Relaxed structures from a DFT study of the 180° domain wall on (21-30) in wurtzite Zn0.500Mg0.500O

They can include metastable forms and reference structures, such as a clean host or a free molecule. Learned potentials proposed many of the starting structures, and made any amorphous part.

The alloy with the wall at one place (54 Mg, 108 O and 54 Zn atoms), relaxed in r2SCAN+rVV10:
216
Lattice="10.2627 0 -0.0011 0 8.5917 -0.0003 -0.0035 3.0565 28.8274" pbc="T T T"
O 2.842 0.226 0.39
Mg 4.839 0.235 0.378
O 7.899 0.241 0.382
Zn 9.942 0.266 0.408
Mg 2.292 2.04 0.741
O 5.319 2.078 0.744
O 0.29 2.069 0.759
Zn 7.367 2.08 0.763
O 2.773 5.776 1.468
Zn 4.808 5.778 1.467
O 7.955 5.765 1.462
Zn 9.986 5.773 1.494
O 0.254 7.627 1.819
Mg 2.228 7.612 1.774
O 5.408 7.607 1.794
Mg 7.373 7.587 1.802
O 2.792 2.701 2.514
Zn 4.772 2.678 2.521
O 7.971 2.69 2.51
Mg 9.938 2.721 2.488
O 0.282 4.534 2.885
Mg 2.251 4.545 2.869
O 5.369 4.53 2.867
Zn 7.355 4.531 2.852
O 2.788 8.216 3.562
Zn 4.769 8.224 3.555
O 7.966 8.229 3.558
Mg 9.93 8.227 3.601
O 0.223 1.485 3.918
Zn 2.214 1.468 3.938
O 5.4 1.462 3.932
Mg 7.369 1.468 3.928
Zn 4.761 5.148 4.64
O 7.961 5.139 4.634
Mg 9.931 5.158 4.637
O 2.783 5.157 4.652
Zn 7.351 6.982 4.95
O 0.274 6.99 4.987
Mg 2.245 7.012 5.008
O 5.363 6.992 4.978
O 2.809 2.072 5.712
Zn 4.788 2.059 5.708
O 7.932 2.101 5.692
Zn 9.918 2.108 5.697
O 0.259 3.943 6.063
Mg 2.236 3.91 6.061
O 5.369 3.922 6.058
Mg 7.34 3.935 6.052
O 7.924 7.597 6.747
O 2.849 7.605 6.769
Mg 4.817 7.619 6.752
Zn 9.914 7.579 6.756
Zn 2.212 0.835 7.132
O 5.424 0.849 7.122
O 0.222 0.852 7.12
Mg 7.393 0.861 7.101
O 2.778 4.543 7.832
Zn 4.765 4.547 7.831
O 7.957 4.539 7.815
Mg 9.925 4.542 7.831
O 0.27 6.376 8.184
Mg 2.24 6.398 8.184
O 5.351 6.395 8.191
Zn 7.337 6.37 8.181
O 2.839 1.477 8.888
Mg 4.812 1.473 8.872
O 7.935 1.483 8.878
Zn 9.919 1.493 8.907
O 0.272 3.323 9.24
Zn 7.338 3.328 9.239
Mg 2.24 3.309 9.255
O 5.352 3.319 9.256
O 7.951 6.998 9.949
Mg 9.924 7.013 9.927
O 2.828 6.992 9.959
Mg 4.803 7.003 9.981
O 0.256 8.84 10.302
Zn 2.238 8.84 10.311
O 5.366 8.848 10.305
Zn 7.345 8.847 10.294
O 2.843 3.92 11.016
O 7.924 3.934 11.016
Zn 9.911 3.914 11.006
Mg 4.81 3.958 11.033
Zn 2.207 5.749 11.357
O 0.223 5.778 11.352
O 5.409 5.78 11.379
Mg 7.375 5.783 11.38
Mg 4.817 9.44 12.092
O 2.85 9.466 12.079
O 7.93 9.451 12.077
Zn 9.915 9.477 12.063
O 0.281 2.705 12.423
Mg 2.243 2.707 12.43
O 5.358 2.7 12.436
Zn 7.347 2.7 12.448
O 2.797 6.377 13.147
O 7.984 6.375 13.138
Mg 9.947 6.381 13.141
Zn 4.788 6.385 13.158
O 0.199 8.23 13.478
Zn 2.242 8.234 13.457
O 5.411 8.209 13.472
Mg 7.414 8.197 13.489
O 2.773 3.314 14.206
O 7.957 3.313 14.195
Mg 9.955 3.314 14.175
Zn 4.821 3.353 14.196
Mg 7.415 5.142 14.536
O 0.185 5.147 14.552
Zn 2.238 5.142 14.565
O 5.414 5.159 14.556
O 2.324 8.836 15.325
Zn 5.433 8.821 15.339
O 7.465 8.826 15.338
Zn 0.286 8.856 15.348
Mg 2.884 2.057 15.706
O 4.89 2.07 15.702
Mg 7.992 2.054 15.695
O 10 2.087 15.704
Mg 0.266 5.766 16.4
O 2.269 5.765 16.422
Zn 5.469 5.779 16.431
O 7.51 5.761 16.403
Mg 2.878 7.584 16.706
O 4.846 7.599 16.742
Zn 8.043 7.618 16.751
O 10.028 7.613 16.767
O 2.288 2.702 17.447
Mg 0.318 2.691 17.463
Zn 5.474 2.713 17.471
O 7.451 2.701 17.457
Mg 2.88 4.537 17.804
O 4.853 4.545 17.809
Zn 8.053 4.535 17.833
O 10.035 4.535 17.831
Mg 0.342 8.234 18.538
O 2.317 8.214 18.497
Mg 5.451 8.228 18.497
O 7.42 8.218 18.525
Zn 2.886 10.071 18.877
O 4.874 10.063 18.875
Zn 8.035 10.055 18.873
O 10.012 10.061 18.879
O 2.291 5.14 19.579
Zn 5.481 5.14 19.586
Mg 0.32 5.17 19.605
O 7.462 5.159 19.602
Zn 2.91 6.975 19.92
O 4.902 6.996 19.921
Mg 8.023 7.011 19.944
O 9.988 7.004 19.931
Mg 0.303 10.665 20.65
O 2.274 10.679 20.646
Zn 5.47 10.668 20.656
O 7.457 10.66 20.661
Mg 2.887 3.917 20.986
O 4.858 3.918 20.994
Zn 8.037 3.913 21.019
O 10.02 3.92 21.002
Zn 0.353 7.587 21.702
O 2.344 7.588 21.713
Mg 5.449 7.605 21.702
O 7.416 7.591 21.711
Mg 2.883 9.449 22.035
O 4.853 9.435 22.061
Zn 8.051 9.412 22.077
O 10.033 9.44 22.079
Zn 0.331 4.54 22.78
O 2.313 4.529 22.756
Zn 5.46 4.53 22.773
O 7.441 4.543 22.78
Mg 2.898 6.351 23.141
O 4.871 6.381 23.124
Mg 8.027 6.383 23.122
O 9.999 6.382 23.14
O 2.301 10.034 23.824
O 7.44 10.048 23.844
Mg 5.465 10.051 23.816
Mg 0.328 10.064 23.854
Zn 2.893 3.29 24.163
O 4.878 3.292 24.18
Zn 8.028 3.305 24.193
O 10.005 3.307 24.197
Mg 0.328 6.976 24.916
O 2.29 6.995 24.885
Zn 5.48 7.007 24.898
O 7.472 6.974 24.906
O 4.869 8.845 25.249
Mg 2.897 8.822 25.251
Zn 8.048 8.822 25.267
O 10.027 8.822 25.256
O 2.322 3.931 25.945
Mg 5.437 3.918 25.95
Zn 0.342 3.94 25.962
O 7.409 3.926 25.959
Mg 8.008 5.75 26.346
Zn 2.918 5.78 26.294
O 4.905 5.765 26.319
O 9.972 5.762 26.322
Zn 0.343 9.444 27.033
O 2.323 9.444 27.016
O 7.426 9.433 27.038
Mg 5.453 9.452 27.034
O 4.863 11.28 27.34
Zn 8.004 11.274 27.33
Mg 2.857 11.284 27.355
O 10.041 11.287 27.371
Zn 0.332 6.364 28.063
O 2.376 6.368 28.082
Mg 5.398 6.419 28.099
O 7.4 6.391 28.078
Mg 2.837 8.218 28.441
O 4.836 8.236 28.423
Zn 8.017 8.189 28.434
O 10.064 8.201 28.448

The alloy with the wall at one place (54 Mg, 108 O and 54 Zn atoms), relaxed in r2SCAN+rVV10:
216
Lattice="10.2627 0 0.0008 0 8.5917 -0.0004 0.0019 3.0561 28.8299" pbc="T T T"
Zn 4.839 0.248 0.394
O 7.917 0.246 0.389
O 2.811 0.251 0.377
Zn 9.96 0.259 0.402
Mg 2.257 2.067 0.732
O 0.245 2.087 0.759
O 5.372 2.086 0.753
Mg 7.373 2.061 0.771
O 2.8 5.772 1.447
Zn 4.838 5.777 1.469
O 7.936 5.769 1.479
Mg 9.943 5.782 1.47
O 0.279 7.61 1.801
Mg 2.244 7.609 1.764
O 5.374 7.615 1.816
Zn 7.365 7.608 1.797
O 2.796 2.705 2.498
Zn 4.773 2.7 2.518
O 7.977 2.709 2.51
Mg 9.947 2.719 2.521
O 5.372 4.539 2.88
Zn 7.36 4.538 2.888
O 0.28 4.554 2.868
Mg 2.249 4.55 2.857
O 2.82 8.217 3.551
Mg 4.79 8.226 3.583
O 7.966 8.23 3.576
Mg 9.94 8.252 3.558
O 0.241 1.488 3.938
Zn 2.223 1.468 3.927
O 5.386 1.469 3.922
Zn 7.366 1.487 3.927
Mg 9.954 5.147 4.65
O 2.797 5.161 4.638
Zn 4.778 5.187 4.649
O 7.982 5.159 4.65
O 0.225 7.008 4.978
Zn 2.214 7.016 5.002
O 5.41 7.011 4.984
Mg 7.377 6.993 4.975
O 2.805 2.081 5.703
Zn 4.791 2.087 5.688
O 7.971 2.088 5.705
Mg 9.943 2.081 5.719
O 0.29 3.916 6.048
Zn 7.355 3.924 6.046
Mg 2.259 3.925 6.06
O 5.37 3.934 6.052
O 2.839 7.598 6.773
Mg 4.805 7.59 6.751
O 7.926 7.6 6.759
Zn 9.918 7.625 6.766
Mg 2.242 0.842 7.113
O 5.359 0.847 7.11
O 0.273 0.865 7.134
Zn 7.342 0.859 7.103
O 2.826 4.539 7.822
Zn 4.805 4.543 7.847
O 7.953 4.547 7.821
Zn 9.938 4.541 7.809
O 0.26 6.388 8.184
Mg 2.233 6.364 8.175
O 5.4 6.39 8.183
Mg 7.373 6.384 8.192
O 2.831 1.457 8.885
Mg 4.805 1.482 8.876
O 7.955 1.456 8.887
Mg 9.928 1.465 8.902
O 0.251 3.308 9.237
Zn 2.237 3.31 9.24
O 5.392 3.307 9.247
Zn 7.368 3.302 9.223
O 2.792 6.997 9.943
Zn 4.78 6.984 9.965
O 7.98 6.984 9.952
Mg 9.945 7.005 9.957
O 0.28 8.834 10.301
Mg 2.252 8.846 10.329
O 5.357 8.844 10.306
Zn 7.336 8.807 10.291
O 2.847 3.93 11.007
O 7.941 3.935 11.008
Zn 9.926 3.918 11.017
Mg 4.813 3.953 11.002
O 0.242 5.765 11.368
Zn 2.234 5.76 11.385
O 5.416 5.773 11.38
Mg 7.377 5.779 11.367
O 7.93 9.443 12.076
Zn 9.917 9.445 12.069
O 2.852 9.452 12.085
Mg 4.818 9.462 12.098
O 0.268 2.681 12.4
Mg 2.27 2.69 12.401
O 5.331 2.717 12.418
Zn 7.371 2.697 12.398
O 2.827 6.396 13.134
Mg 4.829 6.401 13.135
O 7.921 6.38 13.136
Zn 9.964 6.405 13.131
O 0.261 8.227 13.479
Mg 2.264 8.221 13.481
O 5.35 8.228 13.501
Zn 7.39 8.204 13.5
Zn 0.316 3.301 14.265
O 2.36 3.295 14.257
Mg 5.431 3.321 14.28
O 7.425 3.297 14.279
Mg 2.849 5.129 14.635
O 4.854 5.135 14.629
Zn 8.004 5.111 14.631
O 10.05 5.134 14.629
O 2.341 8.826 15.345
O 7.454 8.842 15.347
Zn 0.309 8.847 15.355
Zn 5.42 8.832 15.373
Mg 2.888 2.071 15.675
O 4.86 2.085 15.682
Mg 8.034 2.07 15.664
O 9.999 2.094 15.691
Mg 0.314 5.762 16.4
O 2.277 5.765 16.39
Zn 5.469 5.765 16.364
O 7.455 5.757 16.393
Zn 8.033 7.608 16.727
Mg 2.877 7.593 16.756
O 4.848 7.588 16.761
O 10.019 7.603 16.752
O 2.286 2.69 17.44
O 7.468 2.692 17.441
Mg 0.323 2.723 17.467
Zn 5.483 2.669 17.458
Zn 2.903 4.524 17.792
O 4.895 4.529 17.805
Mg 7.997 4.537 17.831
O 9.966 4.543 17.805
Mg 0.318 8.216 18.528
O 2.288 8.216 18.522
Zn 5.484 8.218 18.513
O 7.463 8.211 18.523
Mg 2.878 10.06 18.849
O 4.85 10.048 18.865
Zn 8.044 10.062 18.879
O 10.031 10.065 18.871
O 7.447 5.145 19.598
Zn 0.328 5.15 19.573
O 2.314 5.155 19.571
Zn 5.467 5.15 19.588
Mg 2.898 6.997 19.932
O 4.877 6.998 19.948
Mg 8.012 6.981 19.946
O 9.984 6.995 19.937
Mg 5.457 10.648 20.624
O 2.335 10.66 20.636
O 7.425 10.676 20.643
Zn 0.348 10.685 20.651
Zn 2.905 3.914 20.977
O 4.896 3.903 20.998
Mg 8.026 3.917 21.01
O 9.993 3.927 21.006
Mg 0.317 7.598 21.697
O 2.286 7.607 21.694
Zn 5.474 7.618 21.736
O 7.463 7.606 21.721
Mg 2.886 9.436 22.065
O 10.036 9.446 22.075
O 4.856 9.46 22.065
Zn 8.049 9.462 22.062
Zn 0.35 4.53 22.777
O 2.333 4.542 22.762
O 7.411 4.541 22.762
Mg 5.439 4.56 22.761
Mg 2.877 6.397 23.107
O 4.847 6.385 23.137
O 10.025 6.38 23.129
Zn 8.039 6.362 23.154
Mg 0.33 10.066 23.85
O 2.301 10.055 23.833
Mg 5.463 10.077 23.824
O 7.439 10.062 23.84
Zn 2.912 3.299 24.181
O 4.89 3.322 24.18
Zn 8.025 3.333 24.186
O 10.006 3.31 24.191
Zn 0.346 7.014 24.901
O 2.334 6.994 24.893
Mg 5.446 6.994 24.902
O 7.413 6.995 24.904
O 4.9 8.843 25.241
Mg 8.032 8.822 25.243
Zn 2.916 8.843 25.259
O 9.997 8.847 25.262
Zn 0.337 3.918 25.968
O 2.327 3.929 25.96
Mg 5.445 3.936 25.955
O 7.409 3.927 25.96
Mg 2.873 5.778 26.332
O 4.84 5.763 26.305
Zn 8.042 5.753 26.298
O 10.027 5.767 26.313
Mg 0.319 9.439 27.049
O 2.289 9.436 27.032
O 7.469 9.446 27.015
Zn 5.486 9.452 27.021
Zn 2.881 11.264 27.35
O 4.926 11.287 27.361
Mg 7.995 11.291 27.36
O 9.995 11.277 27.357
Zn 5.456 6.374 28.04
Mg 0.269 6.407 28.087
O 2.276 6.391 28.073
O 7.498 6.359 28.089
Zn 2.889 8.19 28.42
O 4.94 8.208 28.436
Mg 7.961 8.212 28.439
O 9.967 8.223 28.44

The alloy with the wall at one place (54 Mg, 108 O and 54 Zn atoms), relaxed in r2SCAN+rVV10:
216
Lattice="10.2627 0 0 0 8.5917 0 0.0041 3.0547 28.8301" pbc="T T T"
Zn 4.84 0.248 0.393
O 7.918 0.246 0.389
O 2.812 0.251 0.376
Zn 9.961 0.259 0.401
Mg 2.258 2.067 0.732
O 0.246 2.087 0.759
O 5.373 2.086 0.752
Mg 7.374 2.061 0.771
O 2.801 5.772 1.448
Zn 4.839 5.776 1.471
O 7.937 5.769 1.481
Mg 9.944 5.781 1.47
O 0.28 7.61 1.8
Mg 2.245 7.609 1.762
O 5.375 7.615 1.815
Zn 7.366 7.608 1.796
O 2.797 2.706 2.497
Zn 4.774 2.701 2.517
O 7.978 2.709 2.509
Mg 9.948 2.719 2.519
Mg 2.25 4.549 2.858
O 5.373 4.539 2.881
Zn 7.36 4.537 2.889
O 0.281 4.553 2.87
O 2.82 8.217 3.55
Mg 4.79 8.227 3.582
O 7.967 8.231 3.576
Mg 9.941 8.252 3.556
O 0.242 1.488 3.937
Zn 2.224 1.468 3.925
O 5.387 1.469 3.922
Zn 7.367 1.487 3.926
O 2.798 5.159 4.639
Mg 9.954 5.145 4.651
Zn 4.779 5.186 4.651
O 7.982 5.157 4.652
O 0.226 7.007 4.976
Zn 2.215 7.015 4.998
O 5.41 7.011 4.982
Mg 7.377 6.993 4.974
O 2.807 2.082 5.701
Zn 4.793 2.088 5.687
O 7.972 2.089 5.705
Mg 9.943 2.082 5.716
O 0.29 3.916 6.052
Mg 2.26 3.925 6.062
O 5.371 3.934 6.056
Zn 7.356 3.924 6.051
Mg 4.806 7.59 6.749
O 2.841 7.598 6.769
O 7.926 7.599 6.757
Zn 9.918 7.623 6.763
Mg 2.243 0.84 7.108
O 5.36 0.848 7.108
O 0.274 0.864 7.129
Zn 7.342 0.859 7.102
O 2.826 4.537 7.826
O 7.953 4.546 7.828
Zn 9.939 4.541 7.814
Zn 4.807 4.542 7.854
O 0.263 6.39 8.183
Mg 2.236 6.365 8.168
O 5.398 6.391 8.181
Mg 7.37 6.385 8.19
O 2.83 1.452 8.879
Mg 4.805 1.481 8.873
O 7.958 1.455 8.883
Mg 9.929 1.467 8.892
O 0.254 3.304 9.241
Zn 2.24 3.302 9.24
Zn 7.365 3.297 9.229
O 5.389 3.304 9.254
O 2.795 6.999 9.939
O 7.984 6.989 9.945
Zn 4.788 6.981 9.972
Mg 9.944 7.007 9.955
O 0.284 8.836 10.294
Mg 2.255 8.847 10.332
O 5.362 8.843 10.3
Zn 7.341 8.809 10.294
O 2.851 3.924 11.01
O 7.942 3.922 11.016
Zn 9.926 3.917 11.02
Mg 4.819 3.957 11.015
Zn 2.254 5.746 11.336
O 0.202 5.763 11.357
O 5.415 5.772 11.365
Mg 7.416 5.774 11.353
Zn 9.946 9.473 12.033
O 7.904 9.443 12.074
O 2.847 9.471 12.065
Mg 4.852 9.468 12.084
O 0.273 2.689 12.414
Mg 2.273 2.691 12.414
O 5.335 2.72 12.432
Zn 7.378 2.692 12.419
Zn 0.309 6.372 13.219
O 2.346 6.368 13.202
Mg 5.437 6.395 13.234
O 7.44 6.371 13.217
Mg 2.849 8.211 13.559
O 4.857 8.203 13.575
Zn 8.012 8.175 13.594
O 10.05 8.216 13.557
Zn 0.321 3.295 14.286
O 2.362 3.299 14.272
Mg 5.436 3.321 14.294
O 7.431 3.304 14.293
Mg 2.881 5.137 14.621
O 4.847 5.149 14.613
Zn 8.037 5.134 14.599
O 10.022 5.137 14.626
Zn 0.348 8.842 15.333
O 2.324 8.826 15.337
Zn 5.45 8.819 15.326
O 7.435 8.836 15.33
Mg 2.892 2.075 15.688
O 4.865 2.075 15.686
Mg 8.032 2.07 15.671
O 9.999 2.087 15.7
Mg 0.315 5.761 16.405
O 2.282 5.763 16.384
Zn 5.473 5.767 16.372
O 7.458 5.758 16.39
Zn 8.036 7.606 16.733
O 10.022 7.606 16.749
Mg 2.879 7.591 16.762
O 4.851 7.592 16.754
O 2.286 2.686 17.448
O 7.468 2.687 17.448
Mg 0.322 2.718 17.474
Zn 5.484 2.66 17.46
Zn 2.901 4.524 17.79
O 4.895 4.524 17.8
Mg 7.997 4.536 17.826
O 9.967 4.54 17.804
Mg 0.317 8.216 18.527
O 2.288 8.215 18.523
Zn 5.482 8.217 18.506
O 7.463 8.212 18.521
O 4.849 10.046 18.871
Mg 2.879 10.058 18.857
Zn 8.045 10.061 18.887
O 10.031 10.062 18.877
Zn 0.327 5.149 19.573
Zn 5.467 5.149 19.585
O 7.447 5.144 19.595
O 2.314 5.155 19.569
Mg 2.899 6.995 19.933
O 4.878 6.997 19.945
Mg 8.011 6.979 19.945
O 9.984 6.994 19.936
Mg 5.457 10.647 20.628
O 2.335 10.659 20.642
O 7.425 10.676 20.648
Zn 0.348 10.685 20.657
Zn 2.905 3.914 20.977
O 4.896 3.903 20.997
Mg 8.026 3.918 21.009
O 9.993 3.927 21.006
Mg 0.317 7.597 21.697
O 2.286 7.606 21.694
Zn 5.473 7.617 21.734
O 7.463 7.605 21.72
Mg 2.886 9.435 22.068
O 10.036 9.444 22.077
O 4.856 9.458 22.067
Zn 8.049 9.461 22.065
Zn 0.35 4.53 22.779
O 2.333 4.542 22.763
O 7.411 4.541 22.762
Mg 5.439 4.56 22.761
Mg 2.878 6.397 23.108
O 4.847 6.385 23.137
O 10.025 6.38 23.129
Zn 8.039 6.362 23.154
O 2.301 10.055 23.836
Mg 5.464 10.076 23.826
O 7.44 10.062 23.842
Mg 0.33 10.066 23.852
Zn 2.912 3.298 24.181
O 4.891 3.322 24.18
Zn 8.025 3.333 24.186
O 10.006 3.31 24.19
Zn 0.346 7.014 24.901
O 2.334 6.994 24.893
Mg 5.446 6.994 24.901
O 7.413 6.995 24.904
O 4.9 8.842 25.243
Mg 8.032 8.821 25.245
Zn 2.916 8.842 25.261
O 9.997 8.846 25.263
Zn 0.338 3.918 25.968
O 2.328 3.929 25.96
Mg 5.445 3.936 25.954
O 7.41 3.927 25.96
Mg 2.874 5.778 26.332
O 4.84 5.763 26.305
Zn 8.043 5.753 26.298
O 10.027 5.766 26.312
O 2.29 9.436 27.034
O 7.469 9.445 27.017
Zn 5.487 9.452 27.022
Mg 0.319 9.439 27.051
Zn 2.881 11.263 27.349
O 4.926 11.287 27.36
Mg 7.995 11.291 27.36
O 9.996 11.276 27.357
Zn 5.457 6.374 28.04
Mg 0.27 6.407 28.087
O 2.277 6.391 28.073
O 7.499 6.359 28.089
Zn 2.89 8.189 28.422
O 4.941 8.207 28.437
Mg 7.962 8.211 28.441
O 9.967 8.223 28.441

The alloy with the wall at one place (54 Mg, 108 O and 54 Zn atoms), relaxed in r2SCAN+rVV10:
216
Lattice="10.2627 0 0 0 8.5917 0 0.0041 3.0547 28.8301" pbc="T T T"
Zn 4.841 0.248 0.397
O 7.92 0.246 0.392
O 2.813 0.251 0.38
Zn 9.963 0.258 0.405
Mg 2.259 2.067 0.734
O 0.247 2.087 0.761
O 5.375 2.086 0.754
Mg 7.375 2.061 0.772
O 2.802 5.772 1.45
Zn 4.84 5.777 1.472
O 7.939 5.77 1.482
Mg 9.946 5.782 1.472
O 0.282 7.61 1.804
Mg 2.246 7.609 1.768
O 5.376 7.615 1.819
Zn 7.367 7.608 1.8
O 2.799 2.706 2.5
Zn 4.775 2.701 2.519
O 7.98 2.71 2.51
Mg 9.949 2.719 2.522
O 5.375 4.539 2.882
Zn 7.362 4.538 2.89
O 0.282 4.554 2.871
Mg 2.251 4.55 2.861
O 2.822 8.217 3.555
Mg 4.792 8.227 3.586
O 7.969 8.231 3.578
Mg 9.943 8.252 3.561
O 0.244 1.488 3.939
Zn 2.225 1.469 3.929
O 5.389 1.47 3.922
Zn 7.369 1.488 3.927
O 2.8 5.16 4.642
Mg 9.957 5.147 4.653
Zn 4.781 5.188 4.651
O 7.985 5.159 4.651
O 0.228 7.008 4.981
Zn 2.217 7.016 5.006
O 5.413 7.011 4.986
Mg 7.38 6.993 4.977
O 2.809 2.083 5.704
Zn 4.794 2.089 5.687
O 7.975 2.09 5.704
Mg 9.947 2.083 5.719
Zn 7.358 3.925 6.048
O 0.293 3.917 6.053
Mg 2.263 3.926 6.067
O 5.373 3.935 6.054
O 2.842 7.598 6.778
Mg 4.808 7.59 6.753
O 7.93 7.6 6.76
Zn 9.922 7.624 6.769
Mg 2.245 0.842 7.113
O 5.363 0.848 7.107
O 0.277 0.865 7.133
Zn 7.346 0.86 7.1
O 2.829 4.54 7.831
Zn 4.808 4.545 7.848
O 7.957 4.549 7.821
Zn 9.943 4.543 7.814
O 0.264 6.39 8.191
Mg 2.237 6.366 8.183
O 5.404 6.391 8.187
Mg 7.378 6.386 8.194
O 2.836 1.458 8.883
Mg 4.809 1.484 8.87
O 7.959 1.459 8.881
Mg 9.931 1.466 8.899
O 0.257 3.306 9.241
O 5.395 3.307 9.247
Zn 7.373 3.304 9.225
Zn 2.244 3.309 9.251
O 2.796 7 9.955
Zn 4.786 6.985 9.97
O 7.985 6.987 9.953
Mg 9.95 7.006 9.966
O 0.285 8.839 10.3
O 5.362 8.848 10.3
Zn 7.342 8.811 10.285
Mg 2.257 8.854 10.33
O 2.846 3.921 11.023
O 7.947 3.936 11.005
Zn 9.932 3.919 11.014
Mg 4.816 3.954 10.998
O 0.246 5.764 11.376
Zn 2.235 5.756 11.386
O 5.416 5.775 11.386
Mg 7.381 5.78 11.363
O 7.94 9.447 12.065
Zn 9.925 9.441 12.067
O 2.853 9.459 12.088
Mg 4.821 9.46 12.087
O 0.28 2.688 12.43
Mg 2.255 2.697 12.447
O 5.368 2.715 12.417
Zn 7.346 2.701 12.409
O 7.954 6.379 13.137
O 2.844 6.378 13.158
Mg 4.809 6.393 13.151
Zn 9.939 6.377 13.168
O 0.266 8.216 13.47
Mg 2.269 8.217 13.475
O 5.351 8.225 13.487
Zn 7.393 8.213 13.48
O 2.867 3.319 14.189
Mg 4.874 3.33 14.203
O 7.879 3.308 14.196
Zn 9.925 3.332 14.161
Mg 2.271 5.123 14.544
Zn 7.395 5.158 14.547
O 0.261 5.132 14.551
O 5.357 5.17 14.562
O 2.343 8.832 15.335
O 7.452 8.824 15.336
Zn 0.305 8.858 15.337
Zn 5.422 8.819 15.36
Mg 7.991 2.049 15.696
Mg 2.89 2.065 15.689
O 4.905 2.068 15.704
O 9.991 2.086 15.7
Mg 0.28 5.761 16.412
O 2.284 5.765 16.404
Zn 5.448 5.776 16.426
O 7.492 5.758 16.414
Mg 2.869 7.59 16.747
Zn 8.041 7.606 16.726
O 10.026 7.61 16.744
O 4.841 7.594 16.765
O 2.285 2.688 17.438
Mg 0.321 2.717 17.459
Zn 5.483 2.667 17.471
O 7.464 2.692 17.462
Zn 2.892 4.526 17.788
O 4.887 4.524 17.818
Mg 8.005 4.532 17.838
O 9.969 4.535 17.811
Mg 0.322 8.217 18.524
O 2.29 8.217 18.52
Zn 5.484 8.225 18.517
O 7.463 8.214 18.522
O 4.846 10.049 18.878
Mg 2.875 10.06 18.853
Zn 8.05 10.059 18.893
O 10.035 10.064 18.874
Zn 0.332 5.148 19.578
Zn 5.468 5.15 19.601
O 7.447 5.144 19.604
O 2.316 5.153 19.576
Mg 2.899 6.997 19.929
O 4.878 6.999 19.948
Mg 8.012 6.981 19.945
O 9.985 6.995 19.933
Mg 5.458 10.647 20.634
O 2.335 10.659 20.641
Zn 0.349 10.685 20.655
O 7.426 10.676 20.652
Zn 2.906 3.913 20.982
O 4.896 3.901 21.006
Mg 8.027 3.917 21.016
O 9.994 3.926 21.01
Mg 0.318 7.597 21.696
O 2.287 7.606 21.693
Zn 5.475 7.617 21.738
O 7.465 7.605 21.721
Mg 2.887 9.435 22.068
O 10.037 9.445 22.077
O 4.857 9.457 22.071
Zn 8.051 9.46 22.068
Zn 0.352 4.53 22.782
O 2.335 4.542 22.767
O 7.412 4.54 22.767
Mg 5.44 4.559 22.768
Mg 2.879 6.397 23.108
O 4.848 6.385 23.14
O 10.027 6.38 23.129
Zn 8.041 6.362 23.156
O 2.302 10.054 23.837
Mg 5.464 10.076 23.83
O 7.44 10.061 23.845
Mg 0.331 10.065 23.853
Zn 2.913 3.297 24.185
O 4.891 3.321 24.185
Zn 8.026 3.332 24.191
O 10.007 3.309 24.193
Zn 0.347 7.014 24.902
O 2.335 6.993 24.895
Mg 5.447 6.994 24.904
O 7.415 6.995 24.906
O 4.9 8.841 25.246
Mg 8.034 8.821 25.248
Zn 2.917 8.842 25.263
O 9.999 8.846 25.264
Zn 0.339 3.918 25.971
O 2.329 3.929 25.964
Mg 5.446 3.935 25.959
O 7.411 3.927 25.964
Mg 2.875 5.778 26.334
O 4.841 5.763 26.307
Zn 8.044 5.753 26.3
O 10.028 5.766 26.313
O 2.291 9.436 27.035
O 7.47 9.445 27.019
Zn 5.488 9.452 27.025
Mg 0.32 9.439 27.052
Zn 2.882 11.263 27.354
O 4.927 11.286 27.364
Mg 7.997 11.291 27.363
O 9.997 11.276 27.36
Zn 5.458 6.375 28.042
Mg 0.271 6.407 28.089
O 2.278 6.391 28.074
O 7.5 6.36 28.091
Zn 2.891 8.19 28.424
O 4.942 8.207 28.439
Mg 7.963 8.212 28.443
O 9.968 8.223 28.442
